Relaxed structures from a DFT study of B substituting for Si at the Σ5 (310)[001] symmetric tilt grain boundary in fluorite CoSi2

They can include metastable forms and reference structures, such as a clean host or a free molecule. Learned potentials proposed many of the starting structures, and made any amorphous part.

A slab (BCo58Si115, net moment 1.7 μB), relaxed in r2SCAN with the first 30 atoms held:
174
Lattice="10.6311 0 0 0 8.4046 0 0 0 37.41" pbc="T T F"
Co 8.067 4.074 16.045
Si 1.344 8.139 16.164
Si 9.346 8.125 16.172
Si 1.404 2.187 16.713
Si 9.239 2.201 16.705
Co 5.44 6.574 16.734
Si 6.723 2.365 16.77
Si 3.931 2.54 16.78
Co 0.066 6.302 16.896
Co 10.599 3.744 17.556
Si 6.369 4.648 17.812
Co 4.032 4.795 17.834
Si 8.862 5.316 17.937
Co 2.718 0.79 18.036
Si 1.79 5.16 17.973
Si 3.649 7.077 18.015
Si 7.239 7.159 17.986
Co 8.003 0.861 18.071
Si 0.05 6.97 18.975
Si 9.291 2.719 19.149
Si 6.713 2.516 19.182
Si 1.285 2.681 19.154
Si 3.923 2.696 19.159
Co 5.461 6.512 19.225
Co 7.825 4.416 19.842
Si 6.624 0.042 19.986
Si 4.031 0.055 19.976
Si 9.226 0.244 19.969
Si 1.411 0.268 19.961
Co 2.617 4.339 19.97
Si 10.623 1.451 6.503
Co 5.287 1.533 6.809
Si 9.371 5.75 6.824
Si 1.227 5.724 6.862
Si 3.936 5.68 6.882
Co 2.614 4.084 7.545
Co 7.977 4.1 7.561
Si 1.393 8.197 7.587
Si 9.22 8.179 7.566
Si 3.965 8.306 7.596
Si 6.634 8.349 7.654
Co 5.323 6.604 8.299
Si 1.301 2.383 8.418
Si 3.968 2.435 8.399
Si 6.643 2.421 8.401
Si 9.284 2.43 8.397
Co 0 6.637 8.54
Si 3.979 4.899 9.248
Si 6.645 4.932 9.205
Si 9.268 4.924 9.246
Co 2.662 0.712 9.265
Co 7.988 0.727 9.275
Si 1.341 4.91 9.271
Co 5.308 3.253 10.104
Co 10.616 3.251 10.077
Si 4.024 7.426 10.056
Si 6.633 7.428 10.064
Si 1.349 7.46 10.143
Si 9.289 7.468 10.154
Si 1.318 1.562 10.93
Si 3.994 1.557 10.922
Si 6.642 1.575 10.928
Si 9.314 1.562 10.945
Co 2.695 5.77 10.935
Co 7.941 5.765 10.936
Si 1.345 4.071 11.759
Si 3.99 4.078 11.795
Si 6.628 4.087 11.775
Si 9.278 4.071 11.752
Co 0.016 8.284 11.82
Co 5.321 8.269 11.762
Co 2.665 2.381 12.605
Co 7.961 2.402 12.621
Si 1.354 6.593 12.634
Si 9.294 6.6 12.62
Si 3.992 6.599 12.668
Si 6.652 6.604 12.656
Si 9.287 0.722 13.433
Co 10.615 4.896 13.412
Si 1.371 0.693 13.461
Si 4.014 0.725 13.472
Si 6.625 0.729 13.463
Co 5.31 4.905 13.506
Si 1.278 3.175 14.248
Si 9.323 3.198 14.279
Si 3.928 3.255 14.291
Si 6.683 3.259 14.304
Co 8.012 7.484 14.347
Co 2.679 7.458 14.372
Si 6.72 5.722 15.085
Si 9.321 5.747 15.105
Si 1.323 5.762 15.054
Co 10.624 1.396 15.155
Co 5.31 1.634 15.223
Si 3.959 5.67 15.24
Si 6.65 8.329 15.946
Co 2.46 4.046 15.96
Si 4.025 8.331 15.982
Co 5.302 1.79 20.724
Co 10.597 1.863 20.806
Si 1.343 6.003 20.831
Si 9.251 6.011 20.796
Si 3.962 5.98 20.881
Si 6.671 6.017 21.017
Si 9.233 3.544 21.617
Co 2.641 7.729 21.64
Si 1.319 3.528 21.666
Si 3.972 3.488 21.675
Si 6.602 3.496 21.656
Co 7.995 7.734 21.683
Si 1.3 1 22.5
Si 3.973 1.005 22.493
Si 6.623 0.995 22.495
Si 9.304 1.015 22.516
Co 10.583 5.201 22.464
Co 5.293 5.159 22.571
Co 2.634 2.672 23.34
Co 7.951 2.688 23.316
Si 1.298 6.879 23.33
Si 3.965 6.877 23.335
Si 6.643 6.879 23.388
Si 9.281 6.878 23.381
Co 5.296 0.165 24.166
Co 10.616 0.158 24.186
Si 3.952 4.333 24.225
Si 6.632 4.343 24.224
Si 1.285 4.36 24.183
Si 9.291 4.351 24.18
Si 1.298 1.845 25.02
Si 3.962 1.835 25.035
Si 6.628 1.834 25.005
Si 9.28 1.846 25.017
Co 2.624 6.046 25.009
Co 7.964 6.013 25.077
Si 3.947 7.733 25.83
Co 5.312 3.508 25.918
Co 10.594 3.522 25.914
Si 1.31 7.73 25.872
Si 6.636 7.743 25.855
Si 9.276 7.742 25.868
Co 2.624 0.997 26.722
Co 7.95 1.017 26.708
Si 1.29 5.237 26.691
Si 3.977 5.238 26.686
Si 6.647 5.178 26.746
Si 9.246 5.168 26.764
Co 5.301 6.933 27.504
Co 10.595 6.908 27.532
Si 1.281 2.63 27.578
Si 3.971 2.653 27.557
Si 6.625 2.671 27.555
Si 9.292 2.684 27.583
Co 2.64 4.343 28.27
Si 3.942 0.132 28.378
Si 6.604 0.226 28.426
Si 9.258 0.201 28.43
Si 1.285 0.184 28.452
Co 7.932 4.294 28.6
Si 9.297 6.134 29.129
Si 6.573 6.152 29.106
Si 4.021 5.944 29.22
Co 5.245 1.923 29.347
Co 10.554 1.888 29.321
Si 1.19 5.884 29.275
B 6.861 2.892 29.69
Si 1.424 3.45 29.969
Co 2.612 7.58 29.987
Si 3.757 3.458 30.11
Co 7.929 7.646 30.057
Si 8.71 2.651 30.302
Co 5.785 4.42 30.275
Co 10.059 4.419 30.38
Si 3.759 0.912 30.695
Si 7.924 5.266 30.965

A slab (BCo58Si115, net moment 0.4 μB), relaxed in r2SCAN with the first 30 atoms held:
174
Lattice="10.6311 0 0 0 8.4046 0 0 0 37.41" pbc="T T F"
Co 8.067 4.074 16.045
Si 1.344 8.139 16.164
Si 9.346 8.125 16.172
Si 1.404 2.187 16.713
Si 9.239 2.201 16.705
Co 5.44 6.574 16.734
Si 6.723 2.365 16.77
Si 3.931 2.54 16.78
Co 0.066 6.302 16.896
Co 10.599 3.744 17.556
Si 6.369 4.648 17.812
Co 4.032 4.795 17.834
Si 8.862 5.316 17.937
Co 2.718 0.79 18.036
Si 1.79 5.16 17.973
Si 3.649 7.077 18.015
Si 7.239 7.159 17.986
Co 8.003 0.861 18.071
Si 0.05 6.97 18.975
Si 9.291 2.719 19.149
Si 6.713 2.516 19.182
Si 1.285 2.681 19.154
Si 3.923 2.696 19.159
Co 5.461 6.512 19.225
Co 7.825 4.416 19.842
Si 6.624 0.042 19.986
Si 4.031 0.055 19.976
Si 9.226 0.244 19.969
Si 1.411 0.268 19.961
Co 2.617 4.339 19.97
Si 10.623 1.451 6.503
Co 5.287 1.533 6.808
Si 9.37 5.75 6.824
Si 1.226 5.724 6.862
Si 3.936 5.681 6.882
Co 2.613 4.083 7.545
Co 7.977 4.1 7.561
Si 1.392 8.197 7.587
Si 9.22 8.179 7.566
Si 3.965 8.306 7.596
Si 6.633 8.349 7.654
Co 5.323 6.604 8.299
Si 1.301 2.383 8.418
Si 3.968 2.435 8.399
Si 6.642 2.421 8.401
Si 9.284 2.43 8.398
Co -0.001 6.637 8.54
Si 3.979 4.898 9.248
Si 6.645 4.932 9.205
Si 9.268 4.924 9.246
Co 2.662 0.712 9.265
Co 7.988 0.727 9.275
Si 1.341 4.91 9.271
Co 5.308 3.253 10.104
Co 10.616 3.251 10.077
Si 4.024 7.426 10.056
Si 6.633 7.428 10.064
Si 1.349 7.46 10.143
Si 9.289 7.467 10.154
Si 1.318 1.562 10.93
Si 3.994 1.557 10.922
Si 6.641 1.575 10.928
Si 9.314 1.562 10.945
Co 2.695 5.77 10.935
Co 7.941 5.765 10.936
Si 1.345 4.071 11.759
Si 3.99 4.078 11.795
Si 6.628 4.087 11.775
Si 9.277 4.071 11.752
Co 0.015 8.284 11.821
Co 5.321 8.269 11.762
Co 2.665 2.381 12.606
Co 7.961 2.402 12.62
Si 1.354 6.593 12.634
Si 9.294 6.599 12.62
Si 3.992 6.599 12.668
Si 6.652 6.604 12.656
Si 9.287 0.722 13.433
Co 10.615 4.896 13.412
Si 1.37 0.692 13.461
Si 4.013 0.725 13.472
Si 6.625 0.729 13.463
Co 5.31 4.905 13.507
Si 1.278 3.176 14.248
Si 9.322 3.198 14.279
Si 3.928 3.255 14.291
Si 6.683 3.259 14.304
Co 8.012 7.484 14.347
Co 2.678 7.458 14.372
Si 6.72 5.722 15.085
Si 9.32 5.747 15.105
Si 1.323 5.762 15.054
Co 10.624 1.396 15.156
Co 5.31 1.634 15.222
Si 3.959 5.67 15.24
Si 6.65 8.329 15.946
Co 2.46 4.046 15.96
Si 4.025 8.331 15.982
Co 5.303 1.789 20.725
Co 10.597 1.864 20.808
Si 1.343 6.003 20.83
Si 9.25 6.011 20.797
Si 3.963 5.979 20.881
Si 6.672 6.018 21.015
Si 9.229 3.543 21.622
Co 2.642 7.73 21.64
Si 1.321 3.529 21.666
Si 3.974 3.486 21.672
Si 6.605 3.495 21.66
Co 7.993 7.737 21.681
Si 1.3 1 22.501
Si 3.978 1.003 22.498
Si 6.618 0.994 22.504
Si 9.297 1.019 22.513
Co 10.584 5.201 22.463
Co 5.295 5.159 22.571
Co 2.638 2.67 23.34
Co 7.947 2.685 23.322
Si 1.298 6.881 23.326
Si 3.966 6.876 23.333
Si 6.637 6.88 23.383
Si 9.282 6.879 23.372
Co 5.296 0.157 24.181
Co 10.604 0.16 24.179
Si 3.963 4.322 24.22
Si 6.636 4.341 24.232
Si 1.288 4.361 24.176
Si 9.286 4.356 24.18
Si 3.964 1.833 25.036
Si 6.635 1.828 25.03
Si 9.267 1.845 25.033
Si 1.285 1.852 25.008
Co 2.631 6.037 25.003
Co 7.962 6.029 25.059
Si 1.316 7.729 25.837
Si 3.957 7.719 25.835
Co 5.325 3.494 25.921
Co 10.597 3.528 25.901
Si 6.62 7.719 25.879
Si 9.258 7.759 25.869
Co 2.594 0.998 26.701
Co 7.93 1.014 26.748
Si 3.979 5.212 26.651
Si 6.675 5.168 26.748
Si 9.28 5.214 26.738
Si 1.282 5.252 26.698
Co 10.618 6.984 27.515
Si 3.967 2.64 27.552
Si 1.283 2.667 27.586
Si 9.286 2.678 27.568
Co 5.29 6.857 27.554
Si 6.604 2.698 27.666
Si 3.904 0.093 28.28
Co 2.67 4.369 28.261
Si 6.613 0.135 28.401
Si 9.235 0.227 28.513
Si 1.249 0.262 28.494
Co 8.044 4.363 28.504
Si 9.326 6.187 29.103
Si 3.889 6.04 29.208
Si 6.494 5.957 29.207
Si 1.235 5.946 29.255
Co 5.145 1.708 29.366
Co 10.541 1.984 29.352
Si 1.551 3.439 30.032
Si 3.97 3.529 29.971
Co 2.641 7.738 30.012
Co 7.829 7.576 30.111
B 3.862 0.731 30.246
Si 8.627 2.874 30.217
Co 6.401 3.589 30.209
Co 10.204 4.481 30.3
Si 6.87 1.16 30.698
Si 8.011 5.259 30.941
